Relaxed structures from a DFT study of an adlayer of atomic Si on Si-terminated CoSi2(111)

They can include metastable forms and reference structures, such as a clean host or a free molecule. Learned potentials proposed many of the starting structures, and made any amorphous part.

A slab (Co36Si73), relaxed in rev-vdW-DF2 with the first 54 atoms held:
109
Lattice="11.3475 0 0 -5.6737 9.8272 0 0 0 27.5" pbc="T T F"
Si 0 2.184 6
Si 3.783 2.184 6
Si 7.565 2.184 6
Si -1.891 5.46 6
Si 1.891 5.46 6
Si 5.674 5.46 6
Si -3.782 8.735 6
Si 0 8.735 6
Si 3.783 8.735 6
Co 1.891 1.092 6.772
Co 5.674 1.092 6.772
Co 9.456 1.092 6.772
Co 0 4.368 6.772
Co 3.783 4.368 6.772
Co 7.565 4.368 6.772
Co -1.891 7.643 6.772
Co 1.891 7.643 6.772
Co 5.674 7.643 6.772
Si 0 0 7.544
Si 3.783 0 7.544
Si 7.565 0 7.544
Si -1.891 3.276 7.544
Si 1.891 3.276 7.544
Si 5.674 3.276 7.544
Si -3.783 6.552 7.544
Si 0 6.552 7.544
Si 3.783 6.552 7.544
Si 1.891 1.092 9.088
Si 5.674 1.092 9.088
Si 9.456 1.092 9.088
Si 0 4.368 9.088
Si 3.783 4.368 9.088
Si 7.565 4.368 9.088
Si -1.891 7.643 9.088
Si 1.891 7.643 9.088
Si 5.674 7.643 9.088
Co 0 0 9.861
Co 3.783 0 9.861
Co 7.565 0 9.861
Co -1.891 3.276 9.861
Co 1.891 3.276 9.861
Co 5.674 3.276 9.861
Co -3.783 6.552 9.861
Co 0 6.552 9.861
Co 3.783 6.552 9.861
Si 0 2.184 10.633
Si 3.783 2.184 10.633
Si 7.565 2.184 10.633
Si -1.891 5.46 10.633
Si 1.891 5.46 10.633
Si 5.674 5.46 10.633
Si -3.782 8.735 10.633
Si 0 8.735 10.633
Si 3.783 8.735 10.633
Si -1.858 3.265 12.196
Si 1.918 3.261 12.187
Si 5.694 3.264 12.195
Si -3.757 6.533 12.184
Si 0.027 6.536 12.188
Si 3.808 6.535 12.187
Si -5.652 9.814 12.185
Si -1.863 9.815 12.184
Si 1.918 9.804 12.196
Co 0.032 2.167 12.947
Co 3.8 2.168 12.949
Co 7.59 2.169 12.927
Co 1.916 5.445 12.936
Co -1.868 5.454 12.947
Co 5.697 5.452 12.949
Co -3.761 8.723 12.912
Co 0.016 8.718 12.947
Co 3.813 8.716 12.947
Si 1.911 1.084 13.731
Si 5.693 1.081 13.72
Si 9.476 1.08 13.717
Si 0.022 4.358 13.709
Si 3.798 4.359 13.712
Si 7.584 4.356 13.72
Si -1.872 7.632 13.73
Si 1.91 7.629 13.709
Si 5.691 7.63 13.731
Si -3.767 8.726 15.139
Si 7.583 2.174 15.232
Si 0.029 2.173 15.258
Si 3.786 2.174 15.261
Si 1.908 5.45 15.255
Si -1.87 5.461 15.258
Si 5.684 5.461 15.261
Si 0.009 8.716 15.258
Si 3.806 8.715 15.258
Co 5.711 1.096 16.029
Co 9.451 1.095 16.026
Co 7.579 4.333 16.029
Co 0.012 4.358 16.012
Co 3.798 4.358 16.017
Co 1.905 7.638 16.012
Co 1.906 1.012 16.078
Co -1.94 7.671 16.077
Co 5.75 7.671 16.078
Si 3.881 0.044 16.707
Si 11.275 0.042 16.708
Si -1.878 3.272 16.698
Si 1.9 3.268 16.695
Si 5.681 3.272 16.698
Si 7.576 6.444 16.707
Si 0.008 6.547 16.695
Si 3.794 6.548 16.695
Si 1.901 9.817 16.698
Si -3.764 8.725 17.854

A slab (Co36Si73), relaxed in rev-vdW-DF2 with the first 54 atoms held:
109
Lattice="11.3475 0 0 -5.6737 9.8272 0 0 0 27.5" pbc="T T F"
Si 0 2.184 6
Si 3.783 2.184 6
Si 7.565 2.184 6
Si -1.891 5.46 6
Si 1.891 5.46 6
Si 5.674 5.46 6
Si -3.782 8.735 6
Si 0 8.735 6
Si 3.783 8.735 6
Co 1.891 1.092 6.772
Co 5.674 1.092 6.772
Co 9.456 1.092 6.772
Co 0 4.368 6.772
Co 3.783 4.368 6.772
Co 7.565 4.368 6.772
Co -1.891 7.643 6.772
Co 1.891 7.643 6.772
Co 5.674 7.643 6.772
Si 0 0 7.544
Si 3.783 0 7.544
Si 7.565 0 7.544
Si -1.891 3.276 7.544
Si 1.891 3.276 7.544
Si 5.674 3.276 7.544
Si -3.783 6.552 7.544
Si 0 6.552 7.544
Si 3.783 6.552 7.544
Si 1.891 1.092 9.088
Si 5.674 1.092 9.088
Si 9.456 1.092 9.088
Si 0 4.368 9.088
Si 3.783 4.368 9.088
Si 7.565 4.368 9.088
Si -1.891 7.643 9.088
Si 1.891 7.643 9.088
Si 5.674 7.643 9.088
Co 0 0 9.861
Co 3.783 0 9.861
Co 7.565 0 9.861
Co -1.891 3.276 9.861
Co 1.891 3.276 9.861
Co 5.674 3.276 9.861
Co -3.783 6.552 9.861
Co 0 6.552 9.861
Co 3.783 6.552 9.861
Si 0 2.184 10.633
Si 3.783 2.184 10.633
Si 7.565 2.184 10.633
Si -1.891 5.46 10.633
Si 1.891 5.46 10.633
Si 5.674 5.46 10.633
Si -3.782 8.735 10.633
Si 0 8.735 10.633
Si 3.783 8.735 10.633
Si -1.868 3.258 12.182
Si 1.921 3.258 12.182
Si 5.699 3.255 12.193
Si -3.766 6.542 12.193
Si 0.028 6.541 12.181
Si 3.823 6.544 12.193
Si -5.646 9.796 12.193
Si -1.86 9.816 12.193
Si 1.917 9.813 12.192
Co 0.023 2.144 12.922
Co 5.699 5.44 12.943
Co -1.886 5.457 12.923
Co 1.938 5.46 12.923
Co -3.753 8.725 12.944
Co 3.803 8.724 12.945
Co 3.805 2.171 12.962
Co 7.588 2.169 12.96
Co 0.024 8.723 12.96
Si 0.022 4.355 13.606
Si 1.909 1.08 13.722
Si 5.693 1.082 13.722
Si 9.476 1.081 13.722
Si 3.802 4.358 13.722
Si 7.585 4.357 13.721
Si -1.872 7.632 13.721
Si 1.911 7.632 13.722
Si 5.694 7.632 13.716
Si 0.021 2.177 15.235
Si -1.869 5.447 15.235
Si 1.908 5.446 15.235
Si 3.807 2.17 15.276
Si 7.579 2.169 15.275
Si 5.693 5.436 15.259
Si -3.752 8.73 15.259
Si 0.02 8.731 15.274
Si 3.794 8.728 15.26
Co 0.017 4.358 15.859
Co 1.899 1.099 16.036
Co 5.692 1.082 16.036
Co 9.484 1.101 16.036
Co 3.78 4.357 16.036
Co 7.606 4.356 16.034
Co -1.86 7.615 16.034
Co 1.897 7.615 16.037
Co 5.694 7.632 16.019
Si 5.688 3.288 16.689
Si -3.777 6.548 16.683
Si 3.806 6.551 16.678
Si -5.661 9.807 16.678
Si -1.894 9.808 16.688
Si 1.922 9.809 16.685
Si -1.857 3.277 16.774
Si 1.891 3.276 16.775
Si 0.015 6.522 16.774
Si 0.016 4.358 18.154

A slab (Co36Si75), relaxed in rev-vdW-DF2 with the first 54 atoms held:
111
Lattice="11.3475 0 0 -5.6737 9.8272 0 0 0 27.5" pbc="T T F"
Si 0 2.184 6
Si 3.783 2.184 6
Si 7.565 2.184 6
Si -1.891 5.46 6
Si 1.891 5.46 6
Si 5.674 5.46 6
Si -3.782 8.735 6
Si 0 8.735 6
Si 3.783 8.735 6
Co 1.891 1.092 6.772
Co 5.674 1.092 6.772
Co 9.456 1.092 6.772
Co 0 4.368 6.772
Co 3.783 4.368 6.772
Co 7.565 4.368 6.772
Co -1.891 7.643 6.772
Co 1.891 7.643 6.772
Co 5.674 7.643 6.772
Si 0 0 7.544
Si 3.783 0 7.544
Si 7.565 0 7.544
Si -1.891 3.276 7.544
Si 1.891 3.276 7.544
Si 5.674 3.276 7.544
Si -3.783 6.552 7.544
Si 0 6.552 7.544
Si 3.783 6.552 7.544
Si 1.891 1.092 9.088
Si 5.674 1.092 9.088
Si 9.456 1.092 9.088
Si 0 4.368 9.088
Si 3.783 4.368 9.088
Si 7.565 4.368 9.088
Si -1.891 7.643 9.088
Si 1.891 7.643 9.088
Si 5.674 7.643 9.088
Co 0 0 9.861
Co 3.783 0 9.861
Co 7.565 0 9.861
Co -1.891 3.276 9.861
Co 1.891 3.276 9.861
Co 5.674 3.276 9.861
Co -3.783 6.552 9.861
Co 0 6.552 9.861
Co 3.783 6.552 9.861
Si 0 2.184 10.633
Si 3.783 2.184 10.633
Si 7.565 2.184 10.633
Si -1.891 5.46 10.633
Si 1.891 5.46 10.633
Si 5.674 5.46 10.633
Si -3.782 8.735 10.633
Si 0 8.735 10.633
Si 3.783 8.735 10.633
Si 3.789 0.006 12.177
Si 11.338 0.005 12.178
Si -1.884 3.281 12.177
Si 1.89 3.267 12.177
Si 5.664 3.281 12.178
Si 7.563 6.542 12.177
Si -0.009 6.557 12.178
Si 3.79 6.557 12.177
Si 1.89 9.818 12.177
Co 7.564 2.184 12.909
Co 1.89 5.46 12.909
Co -3.784 8.736 12.909
Co -0.002 2.185 12.973
Co 3.78 2.184 12.972
Co -1.893 5.46 12.972
Co 5.672 5.461 12.972
Co -0.002 8.736 12.972
Co 3.78 8.736 12.972
Si 1.887 1.092 13.722
Si 5.671 1.096 13.722
Si 9.448 1.096 13.722
Si -0.003 4.371 13.722
Si 3.775 4.372 13.722
Si 7.56 4.368 13.722
Si -1.899 7.648 13.722
Si 1.886 7.644 13.722
Si 5.671 7.647 13.722
Si 7.552 2.191 15.127
Si 1.879 5.467 15.127
Si -3.795 8.742 15.128
Si -0.014 2.191 15.259
Si 3.769 2.192 15.259
Si -1.904 5.467 15.259
Si 5.66 5.467 15.259
Si -0.013 8.743 15.259
Si 3.769 8.743 15.259
Co 1.876 1.016 16.087
Co 5.731 1.143 16.087
Co 9.369 1.142 16.088
Co 7.55 4.292 16.087
Co 0.058 4.418 16.087
Co 3.696 4.418 16.088
Co 1.876 7.568 16.087
Co -1.978 7.694 16.088
Co 5.731 7.694 16.087
Si 3.857 0.06 16.68
Si 11.245 0.059 16.678
Si 1.876 3.181 16.68
Si -1.817 3.336 16.68
Si 5.572 3.334 16.678
Si 7.55 6.457 16.68
Si -0.102 6.61 16.678
Si 3.856 6.612 16.68
Si 1.876 9.733 16.68
Si 7.553 2.19 17.846
Si 1.879 5.466 17.846
Si -3.794 8.742 17.847

A slab (Co36Si75), relaxed in rev-vdW-DF2 with the first 54 atoms held:
111
Lattice="11.3475 0 0 -5.6737 9.8272 0 0 0 27.5" pbc="T T F"
Si 0 2.184 6
Si 3.783 2.184 6
Si 7.565 2.184 6
Si -1.891 5.46 6
Si 1.891 5.46 6
Si 5.674 5.46 6
Si -3.782 8.735 6
Si 0 8.735 6
Si 3.783 8.735 6
Co 1.891 1.092 6.772
Co 5.674 1.092 6.772
Co 9.456 1.092 6.772
Co 0 4.368 6.772
Co 3.783 4.368 6.772
Co 7.565 4.368 6.772
Co -1.891 7.643 6.772
Co 1.891 7.643 6.772
Co 5.674 7.643 6.772
Si 0 0 7.544
Si 3.783 0 7.544
Si 7.565 0 7.544
Si -1.891 3.276 7.544
Si 1.891 3.276 7.544
Si 5.674 3.276 7.544
Si -3.783 6.552 7.544
Si 0 6.552 7.544
Si 3.783 6.552 7.544
Si 1.891 1.092 9.088
Si 5.674 1.092 9.088
Si 9.456 1.092 9.088
Si 0 4.368 9.088
Si 3.783 4.368 9.088
Si 7.565 4.368 9.088
Si -1.891 7.643 9.088
Si 1.891 7.643 9.088
Si 5.674 7.643 9.088
Co 0 0 9.861
Co 3.783 0 9.861
Co 7.565 0 9.861
Co -1.891 3.276 9.861
Co 1.891 3.276 9.861
Co 5.674 3.276 9.861
Co -3.783 6.552 9.861
Co 0 6.552 9.861
Co 3.783 6.552 9.861
Si 0 2.184 10.633
Si 3.783 2.184 10.633
Si 7.565 2.184 10.633
Si -1.891 5.46 10.633
Si 1.891 5.46 10.633
Si 5.674 5.46 10.633
Si -3.782 8.735 10.633
Si 0 8.735 10.633
Si 3.783 8.735 10.633
Si 11.325 0.013 12.187
Si -1.873 3.288 12.194
Si 1.897 3.271 12.174
Si 5.684 3.269 12.179
Si 3.789 6.549 12.174
Si -3.761 6.551 12.18
Si 0.001 6.551 12.167
Si -1.88 9.808 12.18
Si 1.89 9.805 12.194
Co 3.784 2.16 12.935
Co 7.578 2.176 12.927
Co 1.889 5.461 12.917
Co 5.695 5.47 12.935
Co -3.8 8.745 12.909
Co 0.014 2.204 12.98
Co -1.874 5.474 12.979
Co -0.004 8.713 12.979
Co 3.772 8.713 12.98
Si 3.806 4.354 13.641
Si 1.889 1.107 13.734
Si 5.684 1.088 13.711
Si 9.46 1.089 13.716
Si 7.573 4.361 13.711
Si 5.66 7.638 13.734
Si -1.916 7.657 13.746
Si 0.008 4.386 13.751
Si 1.879 7.627 13.751
Si 1.971 5.413 15.136
Si -3.851 8.775 15.124
Si 3.789 2.168 15.224
Si 7.569 2.181 15.227
Si 5.69 5.462 15.224
Si 0.004 2.24 15.289
Si -1.88 5.476 15.273
Si -0.009 8.717 15.273
Si 3.736 8.703 15.289
Co 3.842 4.333 15.93
Co 5.701 1.086 16.032
Co 9.435 1.104 16.025
Co 7.583 4.347 16.032
Co 1.873 1.055 16.103
Co 0.076 4.463 16.14
Co 1.847 7.53 16.14
Co -2.066 7.744 16.112
Co 5.696 7.677 16.103
Si 3.847 0.091 16.687
Si 11.259 0.051 16.678
Si -1.874 3.288 16.689
Si 5.707 3.256 16.681
Si 7.518 6.45 16.687
Si 1.889 9.806 16.689
Si 1.968 3.227 16.786
Si 3.863 6.509 16.785
Si -0.269 6.706 16.786
Si 1.586 5.636 17.649
Si -3.814 8.753 17.831
Si 3.595 4.474 18.375

A slab (Co36Si75), relaxed in rev-vdW-DF2 with the first 54 atoms held:
111
Lattice="11.3475 0 0 -5.6737 9.8272 0 0 0 27.5" pbc="T T F"
Si 0 2.184 6
Si 3.783 2.184 6
Si 7.565 2.184 6
Si -1.891 5.46 6
Si 1.891 5.46 6
Si 5.674 5.46 6
Si -3.782 8.735 6
Si 0 8.735 6
Si 3.783 8.735 6
Co 1.891 1.092 6.772
Co 5.674 1.092 6.772
Co 9.456 1.092 6.772
Co 0 4.368 6.772
Co 3.783 4.368 6.772
Co 7.565 4.368 6.772
Co -1.891 7.643 6.772
Co 1.891 7.643 6.772
Co 5.674 7.643 6.772
Si 0 0 7.544
Si 3.783 0 7.544
Si 7.565 0 7.544
Si -1.891 3.276 7.544
Si 1.891 3.276 7.544
Si 5.674 3.276 7.544
Si -3.783 6.552 7.544
Si 0 6.552 7.544
Si 3.783 6.552 7.544
Si 1.891 1.092 9.088
Si 5.674 1.092 9.088
Si 9.456 1.092 9.088
Si 0 4.368 9.088
Si 3.783 4.368 9.088
Si 7.565 4.368 9.088
Si -1.891 7.643 9.088
Si 1.891 7.643 9.088
Si 5.674 7.643 9.088
Co 0 0 9.861
Co 3.783 0 9.861
Co 7.565 0 9.861
Co -1.891 3.276 9.861
Co 1.891 3.276 9.861
Co 5.674 3.276 9.861
Co -3.783 6.552 9.861
Co 0 6.552 9.861
Co 3.783 6.552 9.861
Si 0 2.184 10.633
Si 3.783 2.184 10.633
Si 7.565 2.184 10.633
Si -1.891 5.46 10.633
Si 1.891 5.46 10.633
Si 5.674 5.46 10.633
Si -3.782 8.735 10.633
Si 0 8.735 10.633
Si 3.783 8.735 10.633
Si 3.787 0.007 12.184
Si 7.566 0 12.187
Si 11.337 0.009 12.177
Si -1.884 3.279 12.184
Si 1.891 3.268 12.169
Si 5.667 3.275 12.176
Si -0.002 6.539 12.178
Si 7.569 6.542 12.177
Si 3.779 6.555 12.169
Co 7.564 2.197 12.941
Co 1.899 5.449 12.93
Co 5.665 5.464 12.938
Co -3.79 8.734 12.913
Co 0 8.72 12.949
Co 0.008 2.19 12.963
Co 3.775 2.192 12.97
Co -1.893 5.456 12.978
Co 3.781 8.728 12.967
Si 1.885 1.098 13.729
Si 5.676 1.089 13.702
Si 9.45 1.103 13.704
Si 0.001 4.369 13.725
Si 3.781 4.363 13.731
Si 7.556 4.369 13.731
Si -1.896 7.646 13.727
Si 1.886 7.637 13.721
Si 5.666 7.653 13.726
Si -3.803 8.751 15.129
Si 7.557 2.208 15.238
Si 1.905 5.445 15.154
Si 5.651 5.482 15.161
Si -0.001 8.724 15.237
Si -0.007 2.205 15.261
Si 3.771 2.193 15.257
Si -1.898 5.452 15.267
Si 3.76 8.753 15.253
Co 5.692 1.071 16.013
Co 9.421 1.124 16.021
Co 1.88 1.018 16.099
Co 0.047 4.413 16.087
Co 3.79 4.423 16.143
Co 7.487 4.394 16.097
Co 1.867 7.585 16.081
Co -1.965 7.708 16.086
Co 5.723 7.67 16.119
Si 3.86 0.061 16.682
Si 11.242 0.065 16.693
Si 1.889 3.194 16.69
Si 5.659 3.153 16.712
Si 9.441 3.292 16.691
Si -3.746 6.531 16.662
Si -0.113 6.614 16.689
Si 3.798 6.634 16.671
Si 1.887 9.823 16.678
Si 5.694 5.317 17.893
Si 1.796 5.453 17.864
Si -3.788 8.824 17.863

A slab (Co36Si75), relaxed in rev-vdW-DF2 with the first 54 atoms held:
111
Lattice="11.3475 0 0 -5.6737 9.8272 0 0 0 27.5" pbc="T T F"
Si 0 2.184 6
Si 3.783 2.184 6
Si 7.565 2.184 6
Si -1.891 5.46 6
Si 1.891 5.46 6
Si 5.674 5.46 6
Si -3.782 8.735 6
Si 0 8.735 6
Si 3.783 8.735 6
Co 1.891 1.092 6.772
Co 5.674 1.092 6.772
Co 9.456 1.092 6.772
Co 0 4.368 6.772
Co 3.783 4.368 6.772
Co 7.565 4.368 6.772
Co -1.891 7.643 6.772
Co 1.891 7.643 6.772
Co 5.674 7.643 6.772
Si 0 0 7.544
Si 3.783 0 7.544
Si 7.565 0 7.544
Si -1.891 3.276 7.544
Si 1.891 3.276 7.544
Si 5.674 3.276 7.544
Si -3.783 6.552 7.544
Si 0 6.552 7.544
Si 3.783 6.552 7.544
Si 1.891 1.092 9.088
Si 5.674 1.092 9.088
Si 9.456 1.092 9.088
Si 0 4.368 9.088
Si 3.783 4.368 9.088
Si 7.565 4.368 9.088
Si -1.891 7.643 9.088
Si 1.891 7.643 9.088
Si 5.674 7.643 9.088
Co 0 0 9.861
Co 3.783 0 9.861
Co 7.565 0 9.861
Co -1.891 3.276 9.861
Co 1.891 3.276 9.861
Co 5.674 3.276 9.861
Co -3.783 6.552 9.861
Co 0 6.552 9.861
Co 3.783 6.552 9.861
Si 0 2.184 10.633
Si 3.783 2.184 10.633
Si 7.565 2.184 10.633
Si -1.891 5.46 10.633
Si 1.891 5.46 10.633
Si 5.674 5.46 10.633
Si -3.782 8.735 10.633
Si 0 8.735 10.633
Si 3.783 8.735 10.633
Si 0.03 0.001 12.175
Si 1.906 3.241 12.189
Si -1.868 3.279 12.187
Si 5.677 3.278 12.187
Si -3.769 6.545 12.181
Si 0.005 6.549 12.176
Si 3.806 6.551 12.176
Si -1.889 9.826 12.173
Si 1.904 9.826 12.176
Co 7.576 2.187 12.92
Co 1.905 5.428 12.914
Co -3.768 8.73 12.929
Co -0.015 8.751 12.947
Co 3.825 8.755 12.939
Co 0.009 2.165 12.973
Co 3.799 2.163 12.973
Co -1.879 5.466 12.976
Co 5.687 5.464 12.974
Si 1.905 7.64 13.576
Si 1.9 1.086 13.737
Si 9.459 1.088 13.749
Si 0.011 4.361 13.711
Si 3.79 4.359 13.711
Si 7.574 4.38 13.742
Si -1.881 7.646 13.739
Si 5.679 7.644 13.732
Si 5.687 1.087 13.752
Si 7.568 2.204 15.137
Si 1.897 5.442 15.217
Si -3.779 8.72 15.158
Si 3.786 8.731 15.242
Si -0.008 2.172 15.275
Si 3.799 2.172 15.275
Si -1.887 5.48 15.278
Si 5.673 5.478 15.276
Si -0.001 8.736 15.251
Co 1.89 7.611 15.794
Co 0.022 4.389 16.032
Co 3.763 4.384 16.031
Co 1.893 1.027 16.095
Co 5.787 1.119 16.133
Co 9.345 1.115 16.131
Co 7.566 4.301 16.098
Co -1.927 7.676 16.102
Co 5.708 7.675 16.092
Si 11.248 0.048 16.694
Si 3.885 0.052 16.703
Si -1.811 3.325 16.688
Si 1.891 3.27 16.668
Si 5.594 3.324 16.692
Si 7.563 6.475 16.692
Si 0.045 6.565 16.796
Si 3.735 6.565 16.786
Si 1.889 9.628 16.85
Si 7.572 2.161 17.829
Si -3.78 8.757 17.834
Si 1.891 7.557 18.194

A slab (Co36Si78), relaxed in rev-vdW-DF2 with the first 54 atoms held:
114
Lattice="11.3475 0 0 -5.6737 9.8272 0 0 0 27.5" pbc="T T F"
Si 0 2.184 6
Si 3.783 2.184 6
Si 7.565 2.184 6
Si -1.891 5.46 6
Si 1.891 5.46 6
Si 5.674 5.46 6
Si -3.782 8.735 6
Si 0 8.735 6
Si 3.783 8.735 6
Co 1.891 1.092 6.772
Co 5.674 1.092 6.772
Co 9.456 1.092 6.772
Co 0 4.368 6.772
Co 3.783 4.368 6.772
Co 7.565 4.368 6.772
Co -1.891 7.643 6.772
Co 1.891 7.643 6.772
Co 5.674 7.643 6.772
Si 0 0 7.544
Si 3.783 0 7.544
Si 7.565 0 7.544
Si -1.891 3.276 7.544
Si 1.891 3.276 7.544
Si 5.674 3.276 7.544
Si -3.783 6.552 7.544
Si 0 6.552 7.544
Si 3.783 6.552 7.544
Si 1.891 1.092 9.088
Si 5.674 1.092 9.088
Si 9.456 1.092 9.088
Si 0 4.368 9.088
Si 3.783 4.368 9.088
Si 7.565 4.368 9.088
Si -1.891 7.643 9.088
Si 1.891 7.643 9.088
Si 5.674 7.643 9.088
Co 0 0 9.861
Co 3.783 0 9.861
Co 7.565 0 9.861
Co -1.891 3.276 9.861
Co 1.891 3.276 9.861
Co 5.674 3.276 9.861
Co -3.783 6.552 9.861
Co 0 6.552 9.861
Co 3.783 6.552 9.861
Si 0 2.184 10.633
Si 3.783 2.184 10.633
Si 7.565 2.184 10.633
Si -1.891 5.46 10.633
Si 1.891 5.46 10.633
Si 5.674 5.46 10.633
Si -3.782 8.735 10.633
Si 0 8.735 10.633
Si 3.783 8.735 10.633
Si -1.863 3.287 12.183
Si 1.917 3.269 12.178
Si 5.662 3.286 12.186
Si -3.78 6.549 12.173
Si 3.797 6.544 12.172
Si 0.024 6.551 12.179
Si -5.657 9.818 12.175
Si -1.899 9.822 12.185
Si 1.892 9.791 12.193
Co 0.032 2.169 12.945
Co 7.576 2.179 12.887
Co 1.916 5.452 12.932
Co -3.793 8.715 12.95
Co 3.786 2.181 12.979
Co -1.875 5.492 12.957
Co 5.671 5.475 12.977
Co -0.021 8.713 12.975
Co 3.814 8.716 12.953
Si 7.573 4.365 13.643
Si 5.688 1.09 13.683
Si 9.465 1.082 13.662
Si 0.015 4.368 13.658
Si 1.901 7.635 13.699
Si 1.906 1.081 13.757
Si 3.782 4.369 13.763
Si 5.66 7.626 13.792
Si -1.905 7.651 13.786
Si 0.027 2.184 15.236
Si 7.593 2.176 15.163
Si 1.89 5.461 15.223
Si -3.848 8.712 15.164
Si 3.776 2.225 15.29
Si -1.89 5.51 15.259
Si 5.68 5.465 15.276
Si -0.034 8.696 15.289
Si 3.81 8.731 15.255
Co 7.595 4.323 15.905
Co -0.018 4.383 15.93
Co 5.742 1.118 15.972
Co 9.448 1.11 15.955
Co 1.91 7.69 16
Co 1.905 0.996 16.13
Co 3.77 4.404 16.142
Co -2.014 7.701 16.226
Co 5.677 7.664 16.283
Si 7.585 0.042 16.629
Si -1.887 3.269 16.591
Si 3.982 0.159 16.741
Si 1.806 3.205 16.732
Si 5.748 3.245 16.708
Si 11.232 0.129 16.775
Si -0.007 6.541 16.779
Si 3.7 6.572 16.81
Si 7.613 6.319 16.865
Si -3.503 8.858 17.644
Si 2.503 4.78 18.297
Si 5.781 6.511 18.351
Si 1.716 7.148 18.417
Si 4.755 4.346 18.523
Si 5.834 8.779 18.862

A slab (Co36Si78), relaxed in rev-vdW-DF2 with the first 54 atoms held:
114
Lattice="11.3475 0 0 -5.6737 9.8272 0 0 0 27.5" pbc="T T F"
Si 0 2.184 6
Si 3.783 2.184 6
Si 7.565 2.184 6
Si -1.891 5.46 6
Si 1.891 5.46 6
Si 5.674 5.46 6
Si -3.782 8.735 6
Si 0 8.735 6
Si 3.783 8.735 6
Co 1.891 1.092 6.772
Co 5.674 1.092 6.772
Co 9.456 1.092 6.772
Co 0 4.368 6.772
Co 3.783 4.368 6.772
Co 7.565 4.368 6.772
Co -1.891 7.643 6.772
Co 1.891 7.643 6.772
Co 5.674 7.643 6.772
Si 0 0 7.544
Si 3.783 0 7.544
Si 7.565 0 7.544
Si -1.891 3.276 7.544
Si 1.891 3.276 7.544
Si 5.674 3.276 7.544
Si -3.783 6.552 7.544
Si 0 6.552 7.544
Si 3.783 6.552 7.544
Si 1.891 1.092 9.088
Si 5.674 1.092 9.088
Si 9.456 1.092 9.088
Si 0 4.368 9.088
Si 3.783 4.368 9.088
Si 7.565 4.368 9.088
Si -1.891 7.643 9.088
Si 1.891 7.643 9.088
Si 5.674 7.643 9.088
Co 0 0 9.861
Co 3.783 0 9.861
Co 7.565 0 9.861
Co -1.891 3.276 9.861
Co 1.891 3.276 9.861
Co 5.674 3.276 9.861
Co -3.783 6.552 9.861
Co 0 6.552 9.861
Co 3.783 6.552 9.861
Si 0 2.184 10.633
Si 3.783 2.184 10.633
Si 7.565 2.184 10.633
Si -1.891 5.46 10.633
Si 1.891 5.46 10.633
Si 5.674 5.46 10.633
Si -3.782 8.735 10.633
Si 0 8.735 10.633
Si 3.783 8.735 10.633
Si 3.78 0.001 12.2
Si -1.874 3.268 12.173
Si 1.912 3.252 12.185
Si 5.67 3.273 12.183
Si 0.018 6.548 12.187
Si 3.807 6.542 12.187
Si -3.784 6.557 12.181
Si -5.648 9.817 12.181
Si 1.912 9.804 12.177
Co 0.013 2.168 12.948
Co 7.568 2.166 12.892
Co 1.916 5.443 12.927
Co -1.886 5.461 12.929
Co 0.01 8.738 12.939
Co 3.812 8.724 12.943
Co 3.795 2.182 12.995
Co 5.678 5.454 12.965
Co -3.782 8.73 12.984
Si 5.675 1.088 13.73
Si 9.466 1.083 13.701
Si 0.01 4.362 13.681
Si 7.572 4.362 13.672
Si -1.888 7.646 13.702
Si 1.903 7.634 13.69
Si 1.894 1.09 13.759
Si 3.794 4.366 13.771
Si 5.683 7.632 13.768
Si 7.57 2.173 15.108
Si -0.024 2.18 15.247
Si 1.89 5.436 15.206
Si -1.887 5.465 15.213
Si -0.012 8.752 15.236
Si 3.812 8.754 15.222
Si 3.775 2.21 15.322
Si 5.716 5.442 15.261
Si -3.817 8.738 15.319
Co 9.388 1.12 16.043
Co 7.597 4.291 15.973
Co 0.007 4.388 15.981
Co 1.864 7.635 15.986
Co -1.88 7.663 16.007
Co 1.86 1.115 16.094
Co 5.736 1.109 16.084
Co 3.779 4.429 16.159
Co 5.652 7.608 16.153
Si -1.82 3.316 16.635
Si 3.774 0.016 16.688
Si 5.682 3.267 16.716
Si -3.678 6.51 16.716
Si -0.028 6.554 16.653
Si 3.742 6.591 16.708
Si 1.891 9.736 16.667
Si 11.305 0.051 16.802
Si 1.83 3.294 16.8
Si 7.662 2.088 17.862
Si 2.663 4.941 18.38
Si 2.23 7.495 18.432
Si 4.698 8.313 18.384
Si 4.912 4.504 18.522
Si 6.18 6.562 18.476
